Relaxed structures from a DFT study of MoO adsorbed on Si-terminated Mo5Si3(110)

They can include metastable forms and reference structures, such as a clean host or a free molecule. Learned potentials proposed many of the starting structures, and made any amorphous part.

A slab (Mo31OSi24), relaxed in rev-vdW-DF2 with the first 21 atoms held:
56
Lattice="10.0396 0 0 -0.743 10.012 0 0 0 22.5" pbc="T T F"
Si 9.141 0.834 6
Si 7.344 2.503 6
Si 5.547 4.172 6
Si 3.75 5.84 6
Si 1.953 7.509 6
Si 0.156 9.178 6
Mo 6.842 0.161 7.01
Mo 1.4 1.508 7.01
Mo 3.248 3.498 7.01
Mo 7.846 4.845 7.01
Mo -0.346 6.835 7.01
Mo 4.251 8.183 7.01
Si 4.121 0.834 7.129
Si 0.527 4.172 7.129
Si 6.973 7.509 7.129
Mo 8.93 2.409 8.058
Mo 5.758 2.597 8.058
Mo 5.335 5.746 8.058
Mo 2.164 5.935 8.058
Mo 1.741 9.083 8.058
Mo 8.61 9.272 8.058
Mo 5.005 0.011 9.438
Si 0.766 0.833 9.373
Si 7.465 0.837 9.379
Mo 3.235 1.654 9.438
Mo 1.401 3.347 9.435
Si 3.877 4.168 9.379
Si 7.221 4.173 9.373
Mo -0.356 4.986 9.431
Mo 7.85 6.688 9.432
Si 0.267 7.495 9.369
Si 3.626 7.5 9.373
Mo 6.086 8.319 9.435
Mo 5.749 2.587 10.697
Mo 2.149 5.904 10.717
Mo 1.725 9.066 10.713
Mo 8.581 9.254 10.718
Mo 8.954 2.42 10.751
Mo 5.345 5.77 10.752
Mo 6.815 0.154 11.736
Mo 1.383 1.517 11.731
Mo 3.244 3.469 11.736
Mo 7.859 4.859 11.72
Mo -0.344 6.837 11.732
Mo 4.262 8.166 11.731
Si 4.045 0.752 11.801
Si 0.53 4.172 11.857
Si 6.972 7.511 11.857
Si 9.131 0.798 12.769
Si 7.4 2.553 12.839
Si 5.593 4.229 12.839
Si 3.715 5.827 12.769
Si 1.947 7.5 12.758
Si 0.148 9.17 12.758
Mo 5.129 1.916 13.65
O 4.771 1.528 15.26

A slab (Mo31OSi24), relaxed in rev-vdW-DF2 with the first 21 atoms held:
56
Lattice="10.0396 0 0 -0.743 10.012 0 0 0 22.5" pbc="T T F"
Si 9.141 0.834 6
Si 7.344 2.503 6
Si 5.547 4.172 6
Si 3.75 5.84 6
Si 1.953 7.509 6
Si 0.156 9.178 6
Mo 6.842 0.161 7.01
Mo 1.4 1.508 7.01
Mo 3.248 3.498 7.01
Mo 7.846 4.845 7.01
Mo -0.346 6.835 7.01
Mo 4.251 8.183 7.01
Si 4.121 0.834 7.129
Si 0.527 4.172 7.129
Si 6.973 7.509 7.129
Mo 8.93 2.409 8.058
Mo 5.758 2.597 8.058
Mo 5.335 5.746 8.058
Mo 2.164 5.935 8.058
Mo 1.741 9.083 8.058
Mo 8.61 9.272 8.058
Mo 5.007 0.005 9.432
Si 0.78 0.827 9.367
Si 7.466 0.831 9.377
Mo 3.258 1.645 9.43
Mo 1.44 3.33 9.362
Si 3.884 4.184 9.398
Si 7.212 4.185 9.418
Si 0.285 7.476 9.402
Si 3.628 7.506 9.374
Mo 6.099 8.327 9.422
Mo -0.356 4.98 9.458
Mo 7.857 6.672 9.451
Mo 8.908 2.403 10.744
Mo 5.755 2.591 10.745
Mo 2.178 5.949 10.736
Mo 1.732 9.086 10.72
Mo 8.609 9.252 10.724
Mo 5.358 5.754 10.8
Mo 6.845 0.162 11.74
Mo 1.429 1.43 11.719
Mo 3.295 3.457 11.749
Si 0.678 3.916 11.65
Mo 4.269 8.157 11.73
Si 6.917 7.574 11.809
Si 4.14 0.809 11.852
Mo 7.908 4.856 11.922
Mo -0.417 6.861 11.856
Si 9.147 0.821 12.766
Si 7.347 2.469 12.789
Si 5.565 4.161 12.803
Si 2.036 7.591 12.798
Si 0.149 9.186 12.808
Si 3.678 5.806 12.907
Mo 1.129 5.408 13.393
O 9.114 5.652 13.437
